Relaxed structures from a DFT study of these cases:
- V on Ni's site in NiSi (Pnma)
- V on Si's site in NiSi (Pnma)

They can include metastable forms and reference structures, such as a clean host or a free molecule. Learned potentials proposed many of the starting structures, and made any amorphous part.

A periodic cell (Ni95Si96V), relaxed in r2SCAN:
192
Lattice="-10.2237 10.0283 0 10.2237 10.0283 0 0 -10.0283 -11.1466" pbc="T T T"
Si 0.912 -5.84 -10.679
Si -4.201 -2.507 -10.681
Si 0.915 -2.507 -10.695
Si 6.009 -2.507 -10.712
Si -9.302 0.834 -10.683
Si -4.204 0.844 -10.683
Si 0.912 0.826 -10.679
Si 6.032 0.822 -10.67
Si -4.192 4.192 -10.67
Si 0.922 4.18 -10.683
Si 6.02 4.171 -10.683
Si 0.919 7.521 -10.679
Ni -2.602 -4.179 -10.09
Ni 2.507 -4.179 -10.073
Ni -7.7 -0.837 -10.093
Ni -2.602 -0.835 -10.09
Ni 2.507 -0.835 -10.073
Ni 7.628 -0.849 -10.083
Ni -7.705 2.516 -10.097
Ni -2.592 2.5 -10.093
Ni 2.519 2.498 -10.097
Ni 7.632 2.514 -10.093
Ni -2.595 5.863 -10.083
Ni 2.524 5.852 -10.093
Ni -0.038 -7.522 -9.415
Ni -0.04 -4.168 -9.411
Ni -5.15 -0.831 -9.416
Ni -0.04 -0.846 -9.411
Ni 5.071 -0.832 -9.37
Ni -5.15 2.513 -9.418
Ni -0.038 2.508 -9.415
Ni 5.074 2.501 -9.418
Ni -5.152 5.846 -9.37
Ni -0.038 5.847 -9.413
Ni 5.073 5.846 -9.416
Ni -0.038 9.195 -9.413
Si -1.637 -5.847 -8.827
Si -1.649 -2.507 -8.814
Si 3.473 -2.507 -8.812
Si -6.759 0.842 -8.834
Si -1.637 0.833 -8.827
Si 3.472 0.837 -8.815
Si 8.581 0.834 -8.828
Si -6.752 4.177 -8.815
Si -1.643 4.18 -8.828
Si 3.465 4.172 -8.834
Si -1.639 7.521 -8.821
Si 3.477 7.521 -8.818
Si 1.638 -4.177 -7.886
Si -3.474 -0.837 -7.889
Si 1.638 -0.837 -7.886
Si -8.58 2.509 -7.901
Si -3.467 2.511 -7.906
Si 1.644 2.505 -7.901
Si 6.757 2.503 -7.906
Si -3.466 5.849 -7.884
Si 1.642 5.853 -7.897
Si 6.749 5.851 -7.889
Si -3.466 9.194 -7.884
Si 1.642 9.19 -7.897
Ni 0.042 -5.854 -7.309
Ni 0.037 -2.507 -7.3
Ni -5.072 0.849 -7.335
Ni 0.042 0.84 -7.309
Ni 5.151 0.841 -7.296
Ni -5.072 4.173 -7.296
Ni 0.038 4.176 -7.313
Ni 5.152 4.165 -7.335
Ni -5.074 7.521 -7.29
Ni 0.037 7.521 -7.309
Ni 5.149 7.521 -7.288
Ni 0.038 10.866 -7.313
Ni -2.53 -2.507 -6.608
Ni 2.595 -2.507 -6.618
Ni -2.506 0.842 -6.638
Ni 2.595 0.836 -6.622
Ni -7.629 4.178 -6.622
Ni -2.518 4.172 -6.625
Ni 2.59 4.179 -6.637
Ni 7.718 4.172 -6.638
Ni -2.519 7.521 -6.624
Ni 2.598 7.521 -6.626
Ni -2.518 10.87 -6.625
Ni 2.59 10.864 -6.637
Si -0.905 -4.183 -6.043
Si -0.905 -0.831 -6.043
Si 4.199 -0.833 -6.032
Si -6.033 2.502 -6.042
Si -0.913 2.509 -6.037
Si 4.191 2.512 -6.042
Si -6.024 5.848 -6.032
Si -0.923 5.846 -6.044
Si 4.203 5.829 -6.045
Si -0.923 9.196 -6.044
Si 4.203 9.213 -6.045
Si -0.913 12.533 -6.037
Si -4.194 0.857 -5.151
Si 6.03 4.157 -5.151
Si 0.918 -2.507 -5.1
Si 0.917 0.842 -5.111
Si -4.201 4.167 -5.104
Si 0.906 4.174 -5.121
Si -4.2 7.521 -5.103
Si 0.902 7.521 -5.117
Si 6.018 7.521 -5.051
Si -4.201 10.876 -5.104
Si 0.906 10.869 -5.121
Si 0.917 14.201 -5.111
Ni 2.488 5.84 -4.554
Ni 2.488 9.203 -4.554
Ni -2.576 -0.818 -4.534
Ni 2.522 -0.832 -4.515
Ni -2.593 2.508 -4.517
Ni 2.517 2.512 -4.515
Ni -7.702 5.846 -4.515
Ni -2.602 5.846 -4.519
Ni 7.648 5.832 -4.534
Ni -2.602 9.196 -4.519
Ni -2.593 12.534 -4.517
Ni 2.517 12.531 -4.515
Ni 5.077 5.776 -3.893
Ni 5.077 9.266 -3.893
Ni -0.027 -0.825 -3.842
Ni -5.154 2.486 -3.839
Ni -0.036 2.513 -3.838
Ni 5.07 2.528 -3.839
Ni -5.151 5.846 -3.835
Ni -0.058 5.845 -3.85
Ni -5.151 9.197 -3.835
Ni -0.058 9.197 -3.85
Ni -0.036 12.53 -3.838
Ni -0.027 15.867 -3.842
Si 3.476 0.844 -3.251
Si -6.748 4.17 -3.251
Si -1.646 7.521 -3.25
Si 3.435 7.521 -3.33
Si 8.596 7.521 -3.281
Si -1.629 0.848 -3.244
Si -1.648 4.177 -3.247
Si 3.455 4.196 -3.244
Si -6.753 7.521 -3.248
Si 3.455 10.847 -3.244
Si -1.648 10.865 -3.247
Si -1.629 14.195 -3.244
Si 6.827 5.771 -2.353
Si 6.827 9.272 -2.353
Si -3.493 2.492 -2.315
Si 1.644 2.518 -2.318
Si -3.472 5.846 -2.319
Si 1.63 5.837 -2.345
Si -8.578 9.196 -2.316
Si -3.472 9.196 -2.319
Si 1.63 9.205 -2.345
Si 1.644 12.525 -2.318
Si -3.493 12.551 -2.315
Si 1.645 15.875 -2.316
V 5.229 7.521 -1.869
Ni 0.056 0.843 -1.731
Ni -5.074 4.17 -1.73
Ni 0.031 4.183 -1.734
Ni 5.143 4.266 -1.718
Ni -5.073 7.521 -1.731
Ni 0.043 7.521 -1.74
Ni 5.143 10.777 -1.718
Ni -5.074 10.872 -1.73
Ni 0.031 10.859 -1.734
Ni 0.056 14.2 -1.731
Ni 0.035 17.55 -1.736
Ni -2.524 4.17 -1.053
Ni -7.627 7.521 -1.052
Ni -2.521 7.521 -1.053
Ni 2.562 7.521 -1.102
Ni 7.752 7.521 -1.095
Ni -7.619 10.877 -1.053
Ni -2.524 10.873 -1.053
Ni 2.605 14.194 -1.053
Ni 2.589 4.187 -1.046
Ni 2.589 10.855 -1.046
Ni 7.728 10.9 -1.033
Ni -2.495 14.17 -1.033
Si -0.901 2.515 -0.458
Si -6.025 5.847 -0.467
Si -0.922 5.851 -0.462
Si -6.025 9.195 -0.467
Si -0.922 9.191 -0.462
Si 9.309 9.196 -0.463
Si -0.901 12.528 -0.458
Si 4.207 12.497 -0.474
Si -6.017 12.573 -0.474
Si -0.914 15.875 -0.463
Si 4.186 5.902 -0.416
Si 4.186 9.141 -0.416

A periodic cell (Ni96Si95V, net moment 2.4 μB), relaxed in r2SCAN:
192
Lattice="-10.2237 10.0283 0 10.2237 10.0283 0 0 -10.0283 -11.1466" pbc="T T T"
Si 0.905 -5.852 -10.671
Si -4.197 -2.507 -10.673
Si 0.923 -2.507 -10.691
Si 6.029 -2.507 -10.726
Si -9.309 0.824 -10.676
Si -4.189 0.835 -10.67
Si 0.905 0.838 -10.671
Si 6.021 0.843 -10.686
Si -4.202 4.171 -10.686
Si 0.915 4.191 -10.676
Si 6.035 4.18 -10.67
Si 0.903 7.521 -10.712
Ni -2.594 -4.168 -10.075
Ni 2.524 -4.177 -10.107
Ni -7.706 -0.852 -10.093
Ni -2.594 -0.846 -10.075
Ni 2.524 -0.837 -10.107
Ni 7.624 -0.84 -10.102
Ni -7.716 2.5 -10.086
Ni -2.592 2.511 -10.095
Ni 2.508 2.514 -10.086
Ni 7.631 2.503 -10.095
Ni -2.6 5.854 -10.102
Ni 2.518 5.866 -10.093
Ni -0.038 -7.531 -9.411
Ni -0.038 -4.173 -9.413
Ni -5.142 -0.833 -9.402
Ni -0.038 -0.841 -9.413
Ni 5.076 -0.846 -9.435
Ni -5.154 2.507 -9.408
Ni -0.038 2.517 -9.411
Ni 5.07 2.508 -9.408
Ni 5.082 5.847 -9.402
Ni -5.148 5.86 -9.435
Ni -0.04 5.864 -9.419
Ni -0.04 9.179 -9.419
Si -1.64 -5.85 -8.829
Si -1.645 -2.507 -8.795
Si 3.474 -2.507 -8.834
Si -6.757 0.828 -8.825
Si -1.64 0.835 -8.829
Si 3.473 0.833 -8.833
Si 8.584 0.827 -8.829
Si -6.751 4.181 -8.833
Si -1.639 4.187 -8.829
Si 3.467 4.186 -8.825
Si -1.648 7.521 -8.825
Si 3.485 7.521 -8.807
Si 1.648 -4.178 -7.908
Si 1.648 -0.836 -7.908
Si -8.577 2.495 -7.892
Si -3.465 2.516 -7.907
Si 1.646 2.519 -7.892
Si 6.759 2.498 -7.907
Si -3.474 5.852 -7.905
Si 1.645 5.865 -7.897
Si -3.474 9.191 -7.905
Si 1.645 9.177 -7.897
Si -3.482 -0.852 -7.845
Si 6.742 5.866 -7.845
Ni 0.048 -5.86 -7.317
Ni 0.056 -2.507 -7.31
Ni 0.048 0.846 -7.317
Ni 5.15 0.833 -7.311
Ni -5.072 0.862 -7.322
Ni -5.074 4.181 -7.311
Ni 0.042 4.194 -7.31
Ni 5.152 4.152 -7.322
Ni -5.071 7.521 -7.311
Ni 0.033 7.521 -7.305
Ni 5.153 7.521 -7.288
Ni 0.042 10.849 -7.31
Ni -2.499 -2.507 -6.582
Ni 2.599 -2.507 -6.634
Ni 2.596 0.83 -6.635
Ni -2.5 0.855 -6.645
Ni -7.628 4.184 -6.635
Ni -2.52 4.182 -6.63
Ni 2.605 4.197 -6.626
Ni 7.724 4.159 -6.645
Ni -2.52 7.521 -6.629
Ni 2.609 7.521 -6.616
Ni 2.605 10.846 -6.626
Ni -2.52 10.86 -6.63
Si -0.895 -4.182 -6.056
Si -0.895 -0.832 -6.056
Si 4.2 -0.835 -6.038
Si -6.036 2.513 -6.042
Si -0.902 2.52 -6.041
Si 4.187 2.501 -6.042
Si -6.023 5.849 -6.038
Si 4.236 5.846 -6.014
Si -0.916 5.855 -6.033
Si -0.916 9.188 -6.033
Si 4.236 9.197 -6.014
Si -0.902 12.522 -6.041
Si 0.927 -2.507 -5.11
Si -4.186 0.835 -5.149
Si 0.91 0.835 -5.119
Si -4.199 4.168 -5.108
Si 0.916 4.18 -5.115
Si 6.038 4.179 -5.149
Si -4.198 7.521 -5.111
Si 0.927 7.521 -5.103
Si -4.199 10.875 -5.108
Si 0.916 10.863 -5.115
Si 0.91 14.207 -5.119
V 5.919 7.521 -4.807
Ni 2.521 -0.831 -4.521
Ni -2.537 -0.732 -4.544
Ni -2.589 2.506 -4.524
Ni 2.506 2.479 -4.525
Ni 7.687 5.747 -4.544
Ni -7.702 5.845 -4.521
Ni -2.598 5.846 -4.517
Ni 2.501 5.826 -4.516
Ni -2.598 9.196 -4.517
Ni 2.501 9.216 -4.516
Ni -2.589 12.536 -4.524
Ni 2.506 12.564 -4.525
Ni -0.023 -0.833 -3.852
Ni -0.023 15.876 -3.852
Ni -5.149 2.482 -3.845
Ni -0.036 2.514 -3.84
Ni 5.075 2.532 -3.845
Ni 4.975 5.625 -3.775
Ni -5.148 5.847 -3.841
Ni -0.047 5.849 -3.838
Ni -5.148 9.196 -3.841
Ni -0.047 9.193 -3.838
Ni 4.975 9.418 -3.775
Ni -0.036 12.529 -3.84
Si 8.529 7.521 -3.359
Si -6.745 7.521 -3.251
Si -1.644 7.521 -3.251
Si 3.482 7.521 -3.294
Si 3.479 0.834 -3.244
Si -1.618 0.859 -3.234
Si 3.396 4.111 -3.207
Si -6.745 4.18 -3.244
Si -1.64 4.177 -3.247
Si -1.64 10.866 -3.247
Si 3.396 10.932 -3.207
Si -1.618 14.183 -3.234
Si 6.741 5.828 -2.383
Si 6.741 9.215 -2.383
Si -3.463 2.508 -2.321
Si 1.629 2.49 -2.308
Si -3.472 5.847 -2.32
Si 1.642 5.854 -2.325
Si -8.586 9.18 -2.327
Si -3.472 9.195 -2.32
Si 1.642 9.189 -2.325
Si -3.463 12.535 -2.321
Si 1.629 12.552 -2.308
Si 1.638 15.891 -2.327
Ni 5.172 7.521 -1.807
Ni 0 17.55 -1.77
Ni 0.046 0.829 -1.725
Ni 5.138 4.128 -1.705
Ni -5.071 4.173 -1.726
Ni 0.036 4.18 -1.725
Ni -5.065 7.521 -1.729
Ni 0.036 7.521 -1.734
Ni -5.071 10.87 -1.726
Ni 0.036 10.862 -1.725
Ni 5.138 10.914 -1.705
Ni 0.046 14.213 -1.725
Ni -7.625 7.521 -1.057
Ni -2.519 7.521 -1.051
Ni 2.606 7.521 -1.069
Ni 7.695 7.521 -1.104
Ni 7.708 10.854 -1.056
Ni -2.516 14.217 -1.056
Ni -2.517 4.183 -1.05
Ni 2.582 4.171 -1.036
Ni -7.63 10.844 -1.048
Ni -2.517 10.859 -1.05
Ni 2.582 10.872 -1.036
Ni 2.593 14.227 -1.048
Si -0.916 2.502 -0.463
Si 4.204 5.848 -0.494
Si -6.017 5.852 -0.454
Si -0.917 5.854 -0.455
Si -6.017 9.19 -0.454
Si -0.917 9.188 -0.455
Si 4.204 9.194 -0.494
Si 9.3 9.18 -0.475
Si -0.916 12.54 -0.463
Si -0.924 15.891 -0.475
Si -6.037 12.516 -0.442
Si 4.187 12.555 -0.442
